Relaxed structures: P3121 BeF2(10-10) on P63mc MgTe(10-10)

3 cells of BeF2(10-10) on 2 of MgTe(10-10), with [1-210] along [1-210]; the film is strained by −1.3% and −2.7% in the plane and +1.5% along its normal. The learned potential PET-MAD placed the film on the substrate, for up to three pairs of terminations. DFT then relaxed up to 6 Å on each side of the interface, with the rest of the substrate held and the rest of the film rigid, and the same atoms of each slab alone.

The interface (45 Be, 90 F, 20 Mg and 20 Te atoms), relaxed in r2SCAN+rVV10:
175
Lattice="4.5544 0 0 0 14.8723 0 0 0 51.84" pbc="T T F"
Te 4.552 4.424 6.576
Te 4.552 11.861 6.576
Mg 0.001 6.939 7.435
Mg 0.001 14.375 7.435
Mg 2.276 3.749 7.998
Mg 2.276 11.185 7.998
Te 2.28 0.881 8.133
Te 2.28 8.317 8.133
Te 2.277 4.636 10.703
Te 2.277 12.072 10.703
Mg 2.276 7.42 10.794
Mg 2.276 14.856 10.794
Te 0 0.947 12.048
Mg 0 3.738 12.048
Te 0 8.383 12.048
Mg 0 11.174 12.048
Mg 0 0.02 14.677
Te 0 4.665 14.677
Mg 0 7.456 14.677
Te 0 12.101 14.677
Te 2.277 0.947 15.992
Mg 2.277 3.738 15.992
Te 2.277 8.383 15.992
Mg 2.277 11.174 15.992
Mg 2.277 0.02 18.622
Te 2.277 4.665 18.622
Mg 2.277 7.456 18.622
Te 2.277 12.101 18.622
Mg 4.548 3.47 19.748
Mg 0.008 11.166 19.867
Te 0 8.379 20.008
Te 0.006 0.727 20.131
Te 4.268 4.69 22.243
Mg 0.028 7.399 22.64
Te 0.209 11.855 22.578
Mg 0.155 14.58 23.323
Mg 1.972 3.853 23.484
Mg 2.494 10.706 23.667
Te 2.43 1.193 23.894
Te 2.311 7.958 24.265
F 1.558 4.755 25.135
F 2.661 11.62 25.361
F 0.369 14.248 25.419
Be 1.263 0.487 25.921
Be 1.736 5.886 26.077
F 0.489 1.64 26.653
F 0.511 6.557 26.722
Be 2.152 11.408 26.71
F 0.662 11.709 26.891
F 2.234 14.853 27.095
F 2.577 5.287 27.254
F 2.56 10.122 27.4
F 3.127 2.82 27.755
F 2.963 12.565 27.794
Be 0.03 2.344 27.921
F 3.113 7.721 27.882
Be 0.013 7.228 28.014
Be 4.51 12.234 28.134
F 0.863 3.623 28.245
Be 2.342 4.069 28.202
Be 2.297 8.924 28.348
Be 2.157 13.964 28.291
F 0.825 8.512 28.361
F 0.722 13.477 28.618
F 0.093 1.357 29.154
F 0.1 6.239 29.197
F 4.538 11.145 29.196
F 2.867 14.448 29.545
F 2.824 4.503 29.615
F 2.742 9.397 29.755
Be 3.717 0.727 30.211
Be 3.679 5.635 30.231
Be 3.615 10.548 30.282
F 2.723 1.773 30.758
F 2.725 6.737 30.761
F 2.696 11.699 30.751
F 4.505 0.118 31.406
F 4.505 5.075 31.406
F 4.505 10.033 31.406
F 0.72 2.762 31.921
F 0.72 7.719 31.921
F 0.72 12.677 31.921
Be 2.166 2.276 32.106
Be 2.166 7.233 32.106
Be 2.166 12.191 32.106
Be 4.441 3.945 32.458
Be 4.441 8.902 32.458
Be 4.441 13.86 32.458
F 2.998 3.458 32.646
F 2.998 8.416 32.646
F 2.998 13.373 32.646
F 2.233 1.143 33.155
F 2.233 6.1 33.155
F 2.233 11.057 33.155
F 0.434 4.451 33.804
F 0.434 9.408 33.804
F 0.434 14.366 33.804
Be 1.347 0.634 34.308
Be 1.347 5.592 34.308
Be 1.347 10.549 34.308
F 0.439 1.778 34.813
F 0.439 6.736 34.813
F 0.439 11.693 34.813
F 2.228 0.118 35.462
F 2.228 5.075 35.462
F 2.228 10.033 35.462
F 2.998 2.762 35.977
F 2.998 7.719 35.977
F 2.998 12.677 35.977
Be 4.443 2.276 36.162
Be 4.443 7.233 36.162
Be 4.443 12.191 36.162
Be 2.164 3.945 36.514
Be 2.164 8.902 36.514
Be 2.164 13.86 36.514
F 0.72 3.458 36.702
F 0.72 8.416 36.702
F 0.72 13.373 36.702
F 4.51 1.143 37.211
F 4.51 6.1 37.211
F 4.51 11.057 37.211
F 2.712 4.451 37.86
F 2.712 9.408 37.86
F 2.712 14.366 37.86
Be 3.624 0.634 38.364
Be 3.624 5.592 38.364
Be 3.624 10.549 38.364
F 2.716 1.778 38.869
F 2.716 6.736 38.869
F 2.716 11.693 38.869
F 4.505 0.118 39.518
F 4.505 5.075 39.518
F 4.505 10.033 39.518
F 0.72 2.762 40.033
F 0.72 7.719 40.033
F 0.72 12.677 40.033
Be 2.166 2.257 40.221
Be 2.166 7.214 40.221
Be 2.166 12.172 40.221
Be 4.433 3.95 40.569
Be 4.433 8.907 40.569
Be 4.433 13.865 40.569
F 2.994 3.44 40.77
F 2.994 8.397 40.77
F 2.994 13.355 40.77
F 2.266 1.091 41.239
F 2.266 6.049 41.239
F 2.266 11.006 41.239
F 0.379 4.518 41.913
F 0.379 9.475 41.913
F 0.379 14.433 41.913
Be 1.394 0.604 42.419
Be 1.394 5.562 42.419
Be 1.394 10.519 42.419
F 0.765 1.847 43.046
F 0.765 6.805 43.046
F 0.765 11.762 43.046
F 2.264 4.849 43.498
F 2.264 9.807 43.498
F 2.264 14.764 43.498
F 3.427 2.788 44.294
F 3.427 7.745 44.294
F 3.427 12.703 44.294
Be 2.275 3.684 44.414
Be 2.275 8.641 44.414
Be 2.275 13.599 44.414
Be 0.192 1.978 44.535
Be 0.192 6.936 44.535
Be 0.192 11.893 44.535
F 0.048 0.699 45.186
F 1.15 3.097 45.174
F 0.048 5.657 45.186
F 1.15 8.054 45.174
F 0.048 10.614 45.186
F 1.15 13.011 45.174

The strained slab of P3121 BeF2(10-10) alone (45 Be and 90 F atoms), relaxed in r2SCAN+rVV10:
135
Lattice="4.5544 0 0 0 14.8723 0 0 0 33.6" pbc="T T F"
F 0.755 4.37 7.031
F 0.495 9.232 7.243
F 0.565 14.225 7.166
Be 1.224 5.316 7.944
Be 1.133 0.339 7.978
Be 1.102 10.232 8.009
F 0.486 1.649 8.355
F 0.511 6.576 8.363
F 0.487 11.562 8.361
F 2.324 0.062 8.896
F 2.372 5.02 8.912
F 2.315 9.966 8.899
F 3.05 2.673 9.53
F 3.072 7.634 9.505
F 3.051 12.595 9.523
Be 4.516 2.246 9.672
Be 4.529 7.185 9.669
Be 4.513 12.164 9.674
Be 2.261 3.906 9.987
Be 2.268 8.849 9.979
Be 2.255 13.822 9.979
F 0.776 3.492 10.099
F 0.795 8.414 10.136
F 0.776 13.4 10.126
F 0.065 1.177 10.796
F 0.049 6.114 10.793
F 0.056 11.085 10.791
F 2.782 4.429 11.336
F 2.803 9.388 11.317
F 2.796 14.358 11.316
Be 3.683 0.617 11.891
Be 3.674 5.567 11.895
Be 3.68 10.527 11.891
F 2.747 1.734 12.411
F 2.744 6.69 12.41
F 2.744 11.645 12.41
F 4.523 0.063 13.06
F 4.523 5.02 13.06
F 4.523 9.977 13.06
F 0.738 2.707 13.574
F 0.738 7.664 13.574
F 0.738 12.622 13.574
Be 2.184 2.221 13.759
Be 2.184 7.178 13.759
Be 2.184 12.136 13.759
Be 4.459 3.89 14.111
Be 4.459 8.847 14.111
Be 4.459 13.805 14.111
F 3.015 3.403 14.299
F 3.015 8.36 14.299
F 3.015 13.318 14.299
F 2.251 1.087 14.808
F 2.251 6.045 14.808
F 2.251 11.002 14.808
F 0.452 4.396 15.457
F 0.452 9.353 15.457
F 0.452 14.311 15.457
Be 1.365 0.579 15.961
Be 1.365 5.536 15.961
Be 1.365 10.494 15.961
F 0.457 1.723 16.467
F 0.457 6.681 16.467
F 0.457 11.638 16.467
F 2.246 0.063 17.115
F 2.246 5.02 17.115
F 2.246 9.977 17.115
F 3.015 2.707 17.63
F 3.015 7.664 17.63
F 3.015 12.622 17.63
Be 4.461 2.221 17.815
Be 4.461 7.178 17.815
Be 4.461 12.136 17.815
Be 2.182 3.89 18.167
Be 2.182 8.847 18.167
Be 2.182 13.805 18.167
F 0.738 3.403 18.355
F 0.738 8.36 18.355
F 0.738 13.318 18.355
F 4.528 1.087 18.864
F 4.528 6.045 18.864
F 4.528 11.002 18.864
F 2.73 4.396 19.513
F 2.73 9.353 19.513
F 2.73 14.311 19.513
Be 3.642 0.579 20.017
Be 3.642 5.536 20.017
Be 3.642 10.494 20.017
F 2.734 1.723 20.523
F 2.734 6.681 20.523
F 2.734 11.638 20.523
F 4.523 0.063 21.171
F 4.523 5.02 21.171
F 4.523 9.977 21.171
F 0.738 2.707 21.686
F 0.738 7.664 21.686
F 0.738 12.622 21.686
Be 2.184 2.202 21.875
Be 2.184 7.159 21.875
Be 2.184 12.117 21.875
Be 4.451 3.894 22.223
Be 4.451 8.852 22.223
Be 4.451 13.809 22.223
F 3.012 3.385 22.423
F 3.012 8.342 22.423
F 3.012 13.299 22.423
F 2.284 1.036 22.892
F 2.284 5.993 22.892
F 2.284 10.951 22.892
F 0.397 4.463 23.566
F 0.397 9.42 23.566
F 0.397 14.378 23.566
Be 1.412 0.549 24.072
Be 1.412 5.506 24.072
Be 1.412 10.464 24.072
F 0.783 1.792 24.7
F 0.783 6.749 24.7
F 0.783 11.707 24.7
F 2.282 4.794 25.151
F 2.282 9.752 25.151
F 2.282 14.709 25.151
F 3.445 2.733 25.947
F 3.445 7.69 25.947
F 3.445 12.648 25.947
Be 2.293 3.628 26.068
Be 2.293 8.586 26.068
Be 2.293 13.543 26.068
Be 0.21 1.923 26.188
Be 0.21 6.88 26.188
Be 0.21 11.838 26.188
F 0.066 0.644 26.839
F 1.167 3.041 26.827
F 0.066 5.602 26.839
F 1.167 7.999 26.827
F 0.066 10.559 26.839
F 1.167 12.956 26.827

The interface (45 Be, 90 F, 20 Mg and 20 Te atoms), relaxed in r2SCAN+rVV10:
175
Lattice="4.5544 0 0 0 14.8723 0 0 0 53.76" pbc="T T F"
Te 4.552 4.424 7.401
Te 4.552 11.861 7.401
Mg 0.001 6.939 8.261
Mg 0.001 14.375 8.261
Mg 2.276 3.749 8.824
Mg 2.276 11.185 8.824
Te 2.28 0.881 8.959
Te 2.28 8.317 8.959
Te 2.277 4.636 11.528
Te 2.277 12.072 11.528
Mg 2.276 7.42 11.62
Mg 2.276 14.856 11.62
Te 0 0.947 12.873
Mg 0 3.738 12.873
Te 0 8.383 12.873
Mg 0 11.174 12.873
Mg 0 0.02 15.503
Te 0 4.665 15.503
Mg 0 7.456 15.503
Te 0 12.101 15.503
Te 2.277 0.947 16.818
Mg 2.277 3.738 16.818
Te 2.277 8.383 16.818
Mg 2.277 11.174 16.818
Mg 2.277 0.02 19.447
Te 2.277 4.665 19.447
Mg 2.277 7.456 19.447
Te 2.277 12.101 19.447
Mg 4.547 10.968 20.641
Mg 0.003 3.744 20.662
Te 0.008 0.968 20.77
Te 0.033 8.211 20.968
Te 4.151 12.18 23.132
Te 0.016 4.581 23.288
Mg 0.075 14.864 23.367
Mg 0.275 7.325 24.014
Mg 2.275 3.449 24.361
Mg 1.825 11.425 24.5
Te 2.566 8.749 24.761
Te 2.36 0.678 24.86
F 2.367 4.346 26.036
F 0.316 6.676 26.006
F 0.991 11.846 26.213
F 4.198 2.884 27.09
Be 2.575 9.431 27.121
Be 2.006 0.064 27.323
Be 3.135 4.014 27.279
F 3.409 10.746 27.287
F 0.511 0.417 27.403
Be 0.179 6.385 27.408
F 1.089 9.724 27.449
Be 0.376 11.106 27.393
F 3.807 5.311 27.852
Be 4.256 1.596 27.973
F 2.276 13.574 28.019
F 2.824 1.064 28.173
F 2.145 3.551 28.344
F 2.941 8.459 28.307
F 0.974 6.96 28.532
F 0.626 11.843 28.746
F 0.346 2.013 29.311
Be 1.836 8.013 29.326
Be 1.558 12.959 29.275
Be 1.41 3.102 29.596
F 0.878 9.063 29.939
F 0.707 14.085 29.926
F 0.663 4.373 30.032
F 2.501 12.402 30.404
F 2.547 7.344 30.515
F 2.403 2.562 30.633
F 3.365 10.139 31.027
F 3.258 0.211 31.089
F 3.146 5.081 31.234
Be 0.248 9.617 31.243
Be 0.155 14.595 31.27
Be 0.08 4.752 31.383
Be 2.505 11.331 31.55
Be 2.416 1.389 31.636
Be 2.365 6.331 31.67
F 0.98 0.892 31.846
F 1.071 10.814 31.757
F 0.888 5.959 31.91
F 0.234 3.547 32.316
F 0.234 8.505 32.316
F 0.234 13.462 32.316
F 2.99 1.898 32.965
F 2.99 6.855 32.965
F 2.99 11.813 32.965
Be 3.902 3.039 33.469
Be 3.902 7.996 33.469
Be 3.902 12.954 33.469
F 2.995 4.183 33.975
F 2.995 9.14 33.975
F 2.995 14.098 33.975
F 0.229 2.522 34.623
F 0.229 7.48 34.623
F 0.229 12.437 34.623
F 0.999 0.209 35.138
F 0.999 5.166 35.138
F 0.999 10.124 35.138
Be 2.444 4.681 35.323
Be 2.444 9.638 35.323
Be 2.444 14.595 35.323
Be 0.165 1.392 35.675
Be 0.165 6.349 35.675
Be 0.165 11.307 35.675
F 3.276 0.905 35.863
F 3.276 5.863 35.863
F 3.276 10.82 35.863
F 2.511 3.547 36.372
F 2.511 8.505 36.372
F 2.511 13.462 36.372
F 0.713 1.898 37.021
F 0.713 6.855 37.021
F 0.713 11.813 37.021
Be 1.625 3.039 37.525
Be 1.625 7.996 37.525
Be 1.625 12.954 37.525
F 0.718 4.183 38.031
F 0.718 9.14 38.031
F 0.718 14.098 38.031
F 2.506 2.522 38.679
F 2.506 7.48 38.679
F 2.506 12.437 38.679
F 3.276 0.209 39.194
F 3.276 5.166 39.194
F 3.276 10.124 39.194
Be 0.167 4.681 39.379
Be 0.167 9.638 39.379
Be 0.167 14.595 39.379
Be 2.442 1.392 39.731
Be 2.442 6.349 39.731
Be 2.442 11.307 39.731
F 0.999 0.905 39.919
F 0.999 5.863 39.919
F 0.999 10.82 39.919
F 0.234 3.547 40.428
F 0.234 8.505 40.428
F 0.234 13.462 40.428
F 2.993 1.893 41.08
F 2.993 6.85 41.08
F 2.993 11.808 41.08
Be 3.928 3.012 41.589
Be 3.928 7.97 41.589
Be 3.928 12.927 41.589
F 3.048 4.155 42.156
F 3.048 9.113 42.156
F 3.048 14.07 42.156
F 0.3 2.462 42.697
F 0.3 7.419 42.697
F 0.3 12.376 42.697
F 1.04 0.16 43.355
F 1.04 5.117 43.355
F 1.04 10.075 43.355
Be 2.513 4.683 43.496
Be 2.513 9.641 43.496
Be 2.513 14.598 43.496
Be 0.213 1.383 43.808
Be 0.213 6.341 43.808
Be 0.213 11.298 43.808
F 3.315 0.936 43.983
F 3.315 5.893 43.983
F 3.315 10.851 43.983
F 2.575 3.555 44.564
F 2.575 8.513 44.564
F 2.575 13.47 44.564
F 0.718 1.995 45.131
F 0.718 6.952 45.131
F 0.718 11.91 45.131
Be 1.399 3.285 45.5
Be 1.399 8.242 45.5
Be 1.399 13.2 45.5
F 0.897 4.264 46.367
F 0.897 9.221 46.367
F 0.897 14.179 46.367

The strained slab of P3121 BeF2(10-10) alone (45 Be and 90 F atoms), relaxed in r2SCAN+rVV10:
135
Lattice="4.5544 0 0 0 14.8723 0 0 0 33.6" pbc="T T F"
F 1.444 7.474 6.801
F 0.439 12.839 7.005
F 1.257 0.828 7.123
F 4.245 3.115 7.072
F 2.188 4.979 7.058
F 1.084 10.278 7.327
Be 1.307 6.244 7.559
Be 3.47 4.418 7.676
Be 0.287 11.61 7.748
Be 0.227 1.873 7.791
F 4.448 5.566 7.753
F 3.369 11.039 7.802
Be 2.339 0.131 7.896
Be 2.407 9.907 7.863
F 3.557 0.957 8.125
F 2.351 13.767 8.712
F 2.729 8.864 8.865
F 1.018 2.197 9.083
F 2.996 3.835 9.062
F 1.619 6.609 9.114
F 0.797 11.805 9.266
Be 1.911 7.921 9.819
Be 1.871 3.238 9.903
Be 1.57 12.989 9.853
F 0.735 8.829 10.337
F 0.853 4.244 10.44
F 0.632 14.091 10.403
F 2.525 12.477 10.968
F 2.556 2.482 11.059
F 2.709 7.543 11.094
F 3.441 10.184 11.451
F 3.228 0.158 11.621
F 3.331 5.153 11.586
Be 0.272 9.531 11.642
Be 0.238 4.707 11.765
Be 0.14 14.596 11.768
Be 2.559 11.314 12.025
Be 2.43 1.384 12.122
Be 2.52 6.372 12.082
F 1.151 10.721 12.127
F 0.964 0.934 12.268
F 1.054 5.923 12.259
F 0.274 3.543 12.793
F 0.274 8.5 12.793
F 0.274 13.458 12.793
F 3.03 1.893 13.442
F 3.03 6.851 13.442
F 3.03 11.808 13.442
Be 3.942 3.034 13.946
Be 3.942 7.992 13.946
Be 3.942 12.949 13.946
F 3.035 4.179 14.452
F 3.035 9.136 14.452
F 3.035 14.094 14.452
F 0.269 2.518 15.1
F 0.269 7.475 15.1
F 0.269 12.433 15.1
F 1.039 0.205 15.615
F 1.039 5.162 15.615
F 1.039 10.12 15.615
Be 2.484 4.676 15.8
Be 2.484 9.633 15.8
Be 2.484 14.591 15.8
Be 0.205 1.388 16.152
Be 0.205 6.345 16.152
Be 0.205 11.302 16.152
F 3.316 0.901 16.34
F 3.316 5.858 16.34
F 3.316 10.816 16.34
F 2.551 3.543 16.849
F 2.551 8.5 16.849
F 2.551 13.458 16.849
F 0.753 1.893 17.498
F 0.753 6.851 17.498
F 0.753 11.808 17.498
Be 1.665 3.034 18.002
Be 1.665 7.992 18.002
Be 1.665 12.949 18.002
F 0.758 4.179 18.507
F 0.758 9.136 18.507
F 0.758 14.094 18.507
F 2.546 2.518 19.156
F 2.546 7.475 19.156
F 2.546 12.433 19.156
F 3.316 0.205 19.671
F 3.316 5.162 19.671
F 3.316 10.12 19.671
Be 0.207 4.676 19.856
Be 0.207 9.633 19.856
Be 0.207 14.591 19.856
Be 2.482 1.388 20.208
Be 2.482 6.345 20.208
Be 2.482 11.302 20.208
F 1.039 0.901 20.396
F 1.039 5.858 20.396
F 1.039 10.816 20.396
F 0.274 3.543 20.905
F 0.274 8.5 20.905
F 0.274 13.458 20.905
F 3.033 1.889 21.557
F 3.033 6.846 21.557
F 3.033 11.803 21.557
Be 3.968 3.008 22.066
Be 3.968 7.965 22.066
Be 3.968 12.923 22.066
F 3.088 4.151 22.633
F 3.088 9.109 22.633
F 3.088 14.066 22.633
F 0.34 2.457 23.174
F 0.34 7.415 23.174
F 0.34 12.372 23.174
F 1.08 0.155 23.832
F 1.08 5.113 23.832
F 1.08 10.07 23.832
Be 2.553 4.679 23.973
Be 2.553 9.636 23.973
Be 2.553 14.594 23.973
Be 0.253 1.379 24.285
Be 0.253 6.336 24.285
Be 0.253 11.294 24.285
F 3.355 0.931 24.459
F 3.355 5.889 24.459
F 3.355 10.846 24.459
F 2.615 3.551 25.041
F 2.615 8.508 25.041
F 2.615 13.466 25.041
F 0.758 1.991 25.608
F 0.758 6.948 25.608
F 0.758 11.905 25.608
Be 1.439 3.28 25.977
Be 1.439 8.238 25.977
Be 1.439 13.195 25.977
F 0.937 4.26 26.843
F 0.937 9.217 26.843
F 0.937 14.174 26.843
